Relaxed structures from a DFT study of Os on Mo's site at the 1/2⟨111⟩ screw dislocation in Mo (Im-3m)

They can include metastable forms and reference structures, such as a clean host or a free molecule. Learned potentials proposed many of the starting structures, and made any amorphous part.

The defect in the dipole's cell (Mo692Os), relaxed in PBEsol with the first 510 atoms held:
693
Lattice="26.8772 -24.396 1.3538 26.8772 24.396 -1.3538 0 0 8.1315" pbc="T T T"
Mo 27.551 21.079 -1.038
Mo 14.741 12.197 -0.55
Mo 18.612 9.994 -0.378
Mo 18.611 14.401 -0.379
Mo 33.944 14.419 -0.445
Mo 18.619 5.584 -0.28
Mo 22.465 7.778 -0.258
Mo 26.304 9.98 -0.275
Mo 22.466 12.197 -0.3
Mo 30.128 12.197 -0.337
Mo 26.304 14.414 -0.275
Mo 22.464 16.616 -0.258
Mo 30.125 16.645 -0.294
Mo 26.291 5.543 -0.197
Mo 26.291 18.851 -0.195
Mo 30.104 21.093 -0.162
Mo 18.591 1.157 -0.052
Mo 9.552 3.385 -0.087
Mo 22.445 3.35 -0.132
Mo 26.25 1.105 -0.048
Mo 26.25 23.29 -0.046
Mo 9.573 7.785 0.066
Mo 18.54 -3.298 0.217
Mo 14.756 -1.093 0.219
Mo 46.767 -3.369 0.291
Mo 13.46 5.582 0.335
Mo 13.452 9.99 0.295
Mo 36.489 14.414 0.348
Mo 4.481 -1.073 0.375
Mo 50.574 -1.123 0.409
Mo 14.707 -5.544 0.492
Mo 8.275 1.167 0.533
Mo 17.328 7.789 0.514
Mo 17.321 12.197 0.467
Mo 32.671 16.646 0.538
Mo 37.745 -9.991 0.606
Mo 4.43 3.369 0.609
Mo 21.183 9.991 0.593
Mo 28.854 9.975 0.601
Mo 25.027 12.197 0.622
Mo 21.183 14.403 0.593
Mo 28.854 14.42 0.602
Mo 10.887 -7.77 0.749
Mo 13.476 1.164 0.683
Mo 17.332 3.379 0.684
Mo 21.181 5.573 0.682
Mo 25.023 7.767 0.661
Mo 25.022 16.627 0.661
Mo 21.18 18.821 0.681
Mo 28.843 18.864 0.685
Mo 41.624 -7.786 0.834
Mo 10.882 -3.336 0.824
Mo 24.998 3.333 0.777
Mo 8.274 5.585 0.841
Mo 24.997 21.062 0.779
Mo 24.946 -1.106 0.948
Mo 21.143 1.14 0.86
Mo 7.066 -5.528 0.996
Mo 28.752 -3.35 1.032
Mo 17.288 -1.068 1.019
Mo 24.905 -18.852 1.096
Mo 45.495 -5.585 1.072
Mo 24.905 -5.544 1.097
Mo 21.092 -3.304 1.065
Mo 12.16 3.405 1.129
Mo 12.16 7.783 1.13
Mo 32.578 -18.811 1.182
Mo 21.071 -16.646 1.194
Mo 28.732 -16.617 1.158
Mo 24.893 -14.415 1.175
Mo 21.069 -12.198 1.237
Mo 28.731 -12.198 1.2
Mo 24.893 -9.98 1.175
Mo 21.071 -7.75 1.196
Mo 28.732 -7.779 1.159
Mo 49.321 -3.351 1.222
Mo 7.031 -1.067 1.238
Mo 32.585 -14.402 1.279
Mo 17.252 -9.977 1.346
Mo 32.585 -9.994 1.279
Mo 17.254 -5.528 1.26
Mo 16.033 9.992 1.327
Mo 16.033 14.403 1.326
Mo 35.217 16.638 1.335
Mo 36.455 -12.198 1.45
Mo 36.449 -7.785 1.418
Mo 13.438 -3.337 1.432
Mo 3.176 1.141 1.397
Mo 49.269 1.088 1.41
Mo 16.046 5.584 1.418
Mo 31.4 14.422 1.449
Mo 13.433 -7.771 1.506
Mo 19.9 7.787 1.502
Mo 23.747 9.985 1.53
Mo 19.897 12.197 1.456
Mo 27.58 12.197 1.513
Mo 23.747 14.409 1.53
Mo 19.899 16.607 1.502
Mo 31.394 18.871 1.538
Mo 40.328 -9.991 1.648
Mo 10.846 1.166 1.581
Mo 6.988 3.379 1.576
Mo 19.891 3.368 1.649
Mo 23.737 5.558 1.61
Mo 27.576 7.757 1.552
Mo 27.576 16.637 1.553
Mo 23.736 18.836 1.611
Mo 16.045 1.166 1.726
Mo 27.551 21.079 1.672
Mo 27.5 -23.273 1.845
Mo 9.613 -5.544 1.763
Mo 27.5 -1.123 1.845
Mo 23.697 1.122 1.766
Mo 23.645 -21.079 1.938
Mo 44.204 -7.79 1.866
Mo 23.645 -3.317 1.94
Mo 19.838 -1.074 1.882
Mo 10.861 5.582 1.923
Mo 27.46 -18.837 2
Mo 27.46 -5.559 2.001
Mo 5.78 -3.297 2.04
Mo 9.564 -1.092 2.039
Mo 23.621 -16.638 2.058
Mo 31.297 -16.608 2.109
Mo 27.449 -14.409 2.081
Mo 23.616 -12.198 2.098
Mo 27.449 -9.986 2.081
Mo 23.62 -7.758 2.059
Mo 31.297 -7.788 2.109
Mo 19.802 -5.525 2.075
Mo 15.989 -3.308 2.129
Mo 19.796 -14.423 2.162
Mo 31.3 -12.198 2.155
Mo 19.796 -9.974 2.163
Mo 1.927 -1.089 2.201
Mo 48.02 -1.142 2.214
Mo 14.747 7.785 2.193
Mo 14.741 12.197 2.161
Mo 35.164 -14.403 2.285
Mo 35.163 -9.993 2.284
Mo 15.98 -7.759 2.277
Mo 51.823 1.105 2.303
Mo 5.729 1.157 2.31
Mo 14.768 3.384 2.347
Mo 18.612 9.994 2.332
Mo 18.611 14.401 2.332
Mo 33.944 14.419 2.266
Mo 18.619 5.584 2.431
Mo 26.304 9.98 2.436
Mo 22.466 12.197 2.411
Mo 30.128 12.197 2.373
Mo 26.304 14.414 2.436
Mo 30.125 16.645 2.417
Mo 39.037 -12.198 2.483
Mo 12.16 -9.986 2.483
Mo 39.036 -7.784 2.481
Mo 12.16 -5.555 2.483
Mo 12.159 -1.109 2.486
Mo 26.291 5.543 2.514
Mo 22.465 7.778 2.452
Mo 22.464 16.616 2.452
Mo 26.291 18.851 2.515
Mo 30.104 21.093 2.549
Mo 9.552 3.385 2.624
Mo 22.445 3.35 2.579
Mo 26.25 1.105 2.663
Mo 18.591 1.157 2.659
Mo 26.25 23.29 2.665
Mo 26.199 -21.062 2.832
Mo 8.331 -3.307 2.838
Mo 26.198 -3.333 2.834
Mo 22.392 -1.089 2.766
Mo 9.573 7.785 2.777
Mo 22.353 -18.865 2.926
Mo 30.016 -18.822 2.929
Mo 26.174 -16.628 2.949
Mo 26.174 -7.768 2.95
Mo 30.016 -5.574 2.929
Mo 22.352 -5.531 2.928
Mo 18.54 -3.298 2.928
Mo 14.756 -1.093 2.93
Mo 22.342 -14.42 3.009
Mo 30.013 -14.404 3.018
Mo 26.17 -12.198 2.989
Mo 22.342 -9.975 3.01
Mo 30.013 -9.992 3.018
Mo 46.767 -3.369 3.001
Mo 13.46 5.582 3.046
Mo 13.452 9.99 3.005
Mo 33.869 -16.606 3.099
Mo 18.525 -12.198 3.116
Mo 33.875 -12.198 3.144
Mo 18.525 -7.75 3.074
Mo 33.869 -7.79 3.097
Mo 4.481 -1.073 3.086
Mo 50.574 -1.123 3.12
Mo 36.489 14.414 3.059
Mo 14.707 -5.544 3.203
Mo 8.275 1.167 3.243
Mo 17.328 7.789 3.224
Mo 17.321 12.197 3.178
Mo 32.671 16.646 3.249
Mo 37.745 -14.406 3.317
Mo 14.708 -9.982 3.263
Mo 37.745 -9.991 3.316
Mo 4.43 3.369 3.32
Mo 21.183 9.991 3.303
Mo 28.854 9.975 3.312
Mo 25.027 12.197 3.332
Mo 21.183 14.403 3.303
Mo 28.854 14.42 3.313
Mo 13.476 1.164 3.394
Mo 17.332 3.379 3.394
Mo 21.181 5.573 3.393
Mo 25.023 7.767 3.371
Mo 25.022 16.627 3.372
Mo 21.18 18.821 3.392
Mo 28.844 18.864 3.396
Mo 10.887 -7.77 3.459
Mo 41.624 -7.786 3.545
Mo 10.882 -3.336 3.535
Mo 24.998 3.333 3.488
Mo 24.997 21.062 3.489
Mo 21.143 1.14 3.571
Mo 8.274 5.585 3.552
Mo 28.753 -21.045 3.743
Mo 7.066 -5.528 3.707
Mo 28.752 -3.35 3.743
Mo 17.288 -1.068 3.73
Mo 24.946 -1.106 3.658
Mo 24.905 -18.852 3.806
Mo 45.495 -5.585 3.782
Mo 24.905 -5.544 3.808
Mo 21.092 -3.304 3.775
Mo 12.16 3.405 3.839
Mo 12.16 7.783 3.84
Mo 32.578 -18.811 3.893
Mo 21.071 -16.646 3.905
Mo 28.732 -16.617 3.869
Mo 24.893 -14.415 3.885
Mo 21.069 -12.198 3.948
Mo 28.731 -12.198 3.911
Mo 24.893 -9.98 3.886
Mo 21.071 -7.75 3.906
Mo 28.732 -7.779 3.869
Mo 49.321 -3.351 3.932
Mo 7.031 -1.067 3.949
Mo 32.585 -14.402 3.989
Mo 32.585 -9.994 3.989
Mo 17.254 -5.528 3.97
Mo 16.033 9.992 4.037
Mo 16.033 14.403 4.036
Mo 35.217 16.638 4.045
Mo 17.253 -9.977 4.056
Mo 36.449 -7.785 4.129
Mo 13.438 -3.337 4.143
Mo 3.176 1.141 4.108
Mo 49.269 1.088 4.12
Mo 16.046 5.584 4.129
Mo 36.455 -12.198 4.161
Mo 13.433 -7.771 4.217
Mo 19.9 7.787 4.213
Mo 23.747 9.985 4.24
Mo 19.897 12.197 4.166
Mo 27.58 12.197 4.223
Mo 23.747 14.409 4.24
Mo 31.4 14.422 4.159
Mo 19.899 16.607 4.212
Mo 31.394 18.871 4.248
Mo 10.846 1.166 4.292
Mo 6.988 3.379 4.286
Mo 23.737 5.558 4.321
Mo 27.576 7.757 4.262
Mo 27.576 16.637 4.264
Mo 23.736 18.836 4.321
Mo 40.328 -9.991 4.359
Mo 16.045 1.166 4.437
Mo 19.891 3.368 4.359
Mo 27.551 21.079 4.383
Mo 9.613 -5.544 4.473
Mo 23.697 1.122 4.476
Mo 27.5 -23.273 4.556
Mo 23.645 -21.079 4.649
Mo 44.204 -7.79 4.576
Mo 19.838 -1.074 4.593
Mo 27.5 -1.123 4.556
Mo 10.861 5.582 4.634
Mo 27.46 -18.837 4.71
Mo 27.46 -5.559 4.711
Mo 23.645 -3.317 4.651
Mo 9.564 -1.092 4.749
Mo 23.621 -16.638 4.768
Mo 31.297 -16.608 4.82
Mo 27.449 -14.409 4.792
Mo 23.616 -12.198 4.809
Mo 27.449 -9.986 4.792
Mo 23.62 -7.758 4.77
Mo 31.297 -7.788 4.819
Mo 19.802 -5.525 4.785
Mo 5.78 -3.298 4.751
Mo 15.989 -3.308 4.839
Mo 19.796 -14.423 4.873
Mo 31.3 -12.198 4.865
Mo 19.796 -9.974 4.874
Mo 1.927 -1.089 4.911
Mo 48.02 -1.142 4.924
Mo 14.747 7.785 4.903
Mo 14.741 12.197 4.871
Mo 35.164 -14.403 4.996
Mo 35.163 -9.993 4.995
Mo 15.98 -7.759 4.987
Mo 51.823 1.105 5.013
Mo 5.729 1.157 5.021
Mo 18.612 9.994 5.043
Mo 18.611 14.401 5.042
Mo 33.944 14.419 4.976
Mo 14.768 3.384 5.058
Mo 18.619 5.584 5.141
Mo 26.304 9.98 5.146
Mo 22.466 12.197 5.121
Mo 30.128 12.197 5.084
Mo 26.304 14.414 5.146
Mo 30.125 16.645 5.127
Mo 39.037 -12.198 5.193
Mo 12.16 -9.986 5.193
Mo 39.036 -7.784 5.192
Mo 12.16 -5.555 5.193
Mo 12.159 -1.109 5.196
Mo 26.291 5.543 5.224
Mo 22.465 7.778 5.163
Mo 22.464 16.616 5.163
Mo 26.291 18.851 5.226
Mo 9.552 3.385 5.334
Mo 22.445 3.35 5.289
Mo 30.104 21.093 5.259
Mo 26.25 1.105 5.373
Mo 18.591 1.157 5.369
Mo 26.25 23.29 5.375
Mo 26.199 -21.062 5.543
Mo 8.331 -3.307 5.549
Mo 26.198 -3.333 5.544
Mo 22.392 -1.089 5.476
Mo 9.573 7.785 5.487
Mo 22.353 -18.865 5.636
Mo 30.016 -18.822 5.64
Mo 30.016 -5.574 5.639
Mo 22.352 -5.531 5.639
Mo 18.54 -3.298 5.638
Mo 14.756 -1.093 5.64
Mo 26.174 -16.628 5.66
Mo 22.342 -14.42 5.719
Mo 30.013 -14.404 5.729
Mo 26.17 -12.198 5.7
Mo 22.342 -9.975 5.72
Mo 30.013 -9.992 5.729
Mo 26.174 -7.768 5.661
Mo 46.767 -3.369 5.712
Mo 13.452 9.99 5.716
Mo 33.869 -16.606 5.809
Mo 18.525 -12.198 5.827
Mo 18.525 -7.75 5.785
Mo 33.869 -7.79 5.808
Mo 4.481 -1.073 5.796
Mo 50.574 -1.123 5.83
Mo 13.46 5.582 5.756
Mo 36.489 14.414 5.769
Mo 33.875 -12.198 5.854
Mo 14.707 -5.544 5.913
Mo 17.328 7.789 5.935
Mo 17.321 12.197 5.888
Mo 37.745 -14.406 6.027
Mo 14.708 -9.982 5.973
Mo 37.745 -9.991 6.027
Mo 8.275 1.167 5.954
Mo 4.43 3.369 6.03
Mo 21.183 9.991 6.014
Mo 28.854 9.975 6.022
Mo 25.027 12.197 6.043
Mo 21.183 14.403 6.014
Mo 28.854 14.42 6.024
Mo 32.671 16.646 5.96
Mo 13.476 1.164 6.105
Mo 17.332 3.379 6.105
Mo 21.181 5.573 6.103
Mo 25.023 7.767 6.082
Mo 25.022 16.627 6.083
Mo 21.18 18.821 6.103
Mo 28.844 18.864 6.107
Mo 10.887 -7.77 6.17
Mo 10.882 -3.336 6.245
Mo 24.998 3.333 6.198
Mo 24.997 21.062 6.2
Mo 41.624 -7.786 6.255
Mo 21.143 1.14 6.281
Mo 8.274 5.585 6.262
Mo 7.066 -5.528 6.417
Mo 17.288 -1.068 6.44
Mo 24.946 -1.106 6.369
Mo 28.753 -21.045 6.454
Mo 24.905 -18.852 6.517
Mo 45.495 -5.585 6.493
Mo 24.905 -5.544 6.518
Mo 28.752 -3.35 6.453
Mo 21.092 -3.304 6.486
Mo 32.578 -18.811 6.603
Mo 21.071 -16.646 6.615
Mo 28.732 -16.617 6.579
Mo 24.893 -14.415 6.596
Mo 28.731 -12.198 6.621
Mo 24.893 -9.98 6.596
Mo 21.071 -7.75 6.617
Mo 28.732 -7.779 6.58
Mo 49.321 -3.351 6.643
Mo 12.16 3.405 6.55
Mo 12.16 7.783 6.551
Mo 32.585 -14.402 6.7
Mo 21.069 -12.198 6.658
Mo 32.585 -9.994 6.7
Mo 17.254 -5.528 6.681
Mo 7.031 -1.067 6.659
Mo 16.033 9.992 6.748
Mo 16.033 14.403 6.747
Mo 17.253 -9.977 6.767
Mo 36.449 -7.785 6.839
Mo 3.176 1.141 6.819
Mo 49.269 1.088 6.83
Mo 16.046 5.584 6.839
Mo 35.217 16.638 6.756
Mo 36.455 -12.198 6.871
Mo 13.433 -7.771 6.927
Mo 13.438 -3.337 6.854
Mo 19.9 7.787 6.924
Mo 19.897 12.197 6.877
Mo 27.58 12.197 6.934
Mo 31.4 14.422 6.87
Mo 19.899 16.607 6.923
Mo 10.846 1.166 7.003
Mo 6.988 3.379 6.997
Mo 23.737 5.558 7.032
Mo 27.576 7.757 6.973
Mo 23.747 9.985 6.951
Mo 23.747 14.409 6.951
Mo 27.576 16.637 6.974
Mo 23.736 18.836 7.032
Mo 31.394 18.871 6.959
Mo 40.328 -9.991 7.069
Mo 16.045 1.166 7.148
Mo 19.891 3.368 7.07
Mo 9.613 -5.544 7.184
Mo 23.697 1.122 7.187
Mo 27.5 -23.273 7.266
Mo 44.204 -7.79 7.287
Mo 19.838 -1.074 7.304
Mo 27.5 -1.123 7.266
Mo 10.861 5.582 7.345
Mo 23.645 -21.079 7.359
Mo 27.46 -18.837 7.421
Mo 27.46 -5.559 7.421
Mo 23.645 -3.317 7.361
Mo 23.621 -16.638 7.479
Mo 31.297 -16.608 7.53
Mo 27.449 -14.409 7.502
Mo 23.616 -12.198 7.519
Mo 27.449 -9.986 7.502
Mo 23.62 -7.758 7.48
Mo 31.297 -7.788 7.529
Mo 19.802 -5.525 7.496
Mo 5.78 -3.297 7.462
Mo 15.989 -3.308 7.55
Mo 9.564 -1.092 7.46
Mo 19.796 -14.423 7.583
Mo 31.3 -12.198 7.575
Mo 19.796 -9.974 7.584
Mo 1.927 -1.089 7.622
Mo 48.02 -1.142 7.634
Mo 14.747 7.785 7.614
Mo 35.164 -14.403 7.705
Mo 35.163 -9.993 7.705
Mo 15.98 -7.759 7.698
Mo 51.823 1.105 7.724
Mo 5.729 1.157 7.732
Mo 14.768 3.384 7.769
Mo 39.037 -12.198 7.903
Mo 12.16 -9.986 7.904
Mo 39.036 -7.784 7.902
Mo 12.16 -5.555 7.904
Mo 12.159 -1.109 7.907
Mo 22.392 -1.089 8.187
Mo 26.199 -21.062 8.253
Mo 22.353 -18.865 8.346
Mo 30.016 -5.574 8.349
Mo 22.352 -5.531 8.349
Mo 8.33 -3.307 8.26
Mo 26.198 -3.333 8.254
Mo 30.016 -18.822 8.35
Mo 26.174 -16.628 8.37
Mo 22.342 -14.42 8.429
Mo 30.013 -14.404 8.439
Mo 26.17 -12.198 8.41
Mo 22.342 -9.975 8.43
Mo 30.013 -9.992 8.439
Mo 26.174 -7.768 8.371
Mo 33.869 -16.606 8.519
Mo 18.525 -12.198 8.537
Mo 18.525 -7.75 8.495
Mo 33.869 -7.79 8.518
Mo 33.875 -12.198 8.564
Mo 37.745 -14.406 8.737
Mo 14.708 -9.982 8.684
Mo 28.753 -21.045 9.164
Mo 37.764 12.194 -0.62
Mo 33.946 9.975 -0.441
Mo 30.125 7.75 -0.291
Mo 30.099 3.304 -0.153
Mo 44.132 5.525 -0.112
Mo 40.335 3.326 -0.01
Mo 40.303 7.752 0.133
Mo 33.866 -3.38 0.227
Mo 37.711 -1.131 0.231
Mo 40.31 12.195 0.163
Mo 42.92 -1.169 0.346
Mo 36.473 5.542 0.433
Mo 36.491 9.975 0.35
Mo 46.719 1.072 0.518
Mo 32.672 7.748 0.546
Mo 32.674 12.196 0.496
Mo 37.739 -5.576 0.568
Mo 32.647 3.296 0.706
Mo 42.879 3.304 0.748
Mo 28.843 5.531 0.688
Mo 46.681 5.524 0.712
Mo 36.415 1.08 0.784
Mo 28.802 1.088 0.852
Mo 39.063 1.146 0.917
Mo 42.852 7.752 0.908
Mo 41.64 -3.38 0.972
Mo 32.604 -1.158 0.972
Mo 39.015 5.506 1.087
Mo 39.036 9.978 1.123
Mo 32.58 -5.583 1.184
Mo 17.251 -14.423 1.339
Mo 36.434 -3.374 1.271
Mo 45.469 -1.16 1.291
Mo 35.212 7.761 1.349
Mo 35.217 12.195 1.304
Mo 41.629 1.09 1.535
Mo 35.198 3.304 1.519
Mo 31.392 5.524 1.548
Mo 31.402 9.973 1.451
Mo 45.419 3.294 1.555
Mo 40.335 -5.58 1.687
Mo 31.353 1.072 1.746
Mo 27.55 3.316 1.675
Mo 41.581 5.532 1.814
Mo 35.139 -1.173 1.92
Mo 41.581 9.973 1.901
Mo 31.308 -3.369 1.97
Mo 44.208 -3.379 2.025
Mo 40.343 -1.177 1.966
Mo 37.761 7.756 2.102
Mo 37.763 12.195 2.091
Mo 35.154 -5.582 2.199
Mo 37.742 3.323 2.196
Mo 15.979 -12.201 2.306
Mo 33.949 9.971 2.27
Mo 44.169 1.062 2.355
Mo 47.972 3.303 2.414
Mo 33.941 5.524 2.371
Mo 30.126 7.75 2.42
Mo 39.038 -3.396 2.49
Mo 33.899 1.064 2.633
Mo 30.1 3.304 2.558
Mo 44.131 5.526 2.598
Mo 40.321 3.329 2.721
Mo 42.92 -5.585 2.766
Mo 30.052 -1.143 2.759
Mo 40.301 7.749 2.839
Mo 33.869 -3.376 2.94
Mo 37.711 -1.136 2.932
Mo 40.31 12.194 2.874
Mo 18.524 -16.647 3.065
Mo 42.918 -1.169 3.053
Mo 36.491 5.528 3.139
Mo 36.493 9.976 3.064
Mo 46.718 1.072 3.227
Mo 32.674 12.196 3.207
Mo 37.738 -5.576 3.279
Mo 32.673 7.749 3.257
Mo 32.657 3.296 3.413
Mo 28.843 5.531 3.399
Mo 46.681 5.524 3.422
Mo 36.427 1.083 3.49
Mo 42.874 3.302 3.452
Mo 28.802 1.088 3.563
Mo 39.101 1.096 3.64
Mo 42.854 7.754 3.618
Mo 41.643 -3.387 3.682
Mo 32.603 -1.158 3.685
Mo 39.035 5.543 3.815
Mo 39.037 9.98 3.833
Mo 32.581 -5.583 3.894
Mo 17.25 -14.422 4.05
Mo 36.433 -3.373 3.985
Mo 45.469 -1.16 4.003
Mo 35.218 12.194 4.014
Mo 35.224 7.742 4.061
Mo 41.643 1.081 4.246
Mo 35.208 3.3 4.236
Mo 31.402 9.972 4.162
Mo 45.422 3.295 4.266
Mo 31.393 5.525 4.257
Mo 40.335 -5.58 4.399
Mo 27.55 3.316 4.385
Mo 31.352 1.071 4.454
Mo 41.588 5.54 4.528
Mo 35.155 -1.154 4.634
Mo 41.581 9.973 4.611
Mo 31.308 -3.368 4.68
Mo 44.207 -3.379 4.736
Mo 40.348 -1.191 4.675
Mo 37.767 7.752 4.819
Mo 37.764 12.195 4.802
Mo 35.154 -5.581 4.91
Mo 37.774 3.317 4.913
Mo 15.979 -12.201 5.016
Mo 33.948 9.973 4.98
Mo 44.171 1.064 5.064
Mo 47.972 3.303 5.125
Mo 33.942 5.523 5.081
Mo 30.126 7.75 5.13
Mo 39.036 -3.396 5.2
Mo 33.902 1.067 5.343
Mo 30.103 3.303 5.267
Mo 44.134 5.526 5.308
Mo 40.361 3.331 5.417
Mo 42.921 -5.586 5.477
Mo 30.052 -1.142 5.47
Mo 33.868 -3.375 5.65
Mo 37.717 -1.121 5.645
Mo 40.313 7.768 5.554
Mo 40.311 12.194 5.584
Mo 18.524 -16.647 5.776
Mo 42.921 -1.17 5.768
Mo 36.493 9.974 5.772
Mo 46.718 1.071 5.938
Mo 36.497 5.504 5.866
Mo 32.673 12.196 5.917
Mo 37.739 -5.577 5.99
Mo 32.674 7.749 5.966
Mo 32.642 3.297 6.121
Mo 28.842 5.531 6.108
Mo 46.682 5.524 6.133
Mo 36.446 1.12 6.217
Mo 42.882 3.303 6.164
Mo 28.801 1.088 6.273
Mo 39.101 1.118 6.337
Mo 42.854 7.752 6.331
Mo 41.641 -3.382 6.395
Mo 32.605 -1.157 6.394
Mo 39.042 5.526 6.518
Mo 39.037 9.978 6.545
Mo 32.58 -5.583 6.604
Mo 36.434 -3.369 6.694
Mo 45.469 -1.159 6.713
Mo 35.218 12.195 6.725
Mo 17.251 -14.422 6.76
Mo 35.219 7.749 6.766
Mo 35.168 3.308 6.945
Mo 31.402 9.972 6.872
Mo 41.649 1.09 6.96
Mo 45.423 3.295 6.978
Mo 31.392 5.525 6.968
Mo 40.335 -5.578 7.109
Mo 27.55 3.316 7.096
Mo 31.353 1.072 7.166
Mo 41.586 5.534 7.239
Mo 35.153 -1.155 7.336
Mo 41.583 9.976 7.323
Mo 31.307 -3.369 7.39
Mo 44.208 -3.38 7.448
Mo 40.339 -1.159 7.391
Mo 37.762 7.751 7.526
Mo 35.154 -5.581 7.62
Os 37.712 3.3 7.647
Mo 15.98 -12.201 7.727
Mo 44.17 1.064 7.777
Mo 47.972 3.303 7.835
Mo 33.939 5.524 7.791
Mo 39.039 -3.388 7.91
Mo 33.897 1.068 8.051
Mo 42.92 -5.584 8.188
Mo 30.052 -1.142 8.18
Mo 18.525 -16.647 8.486
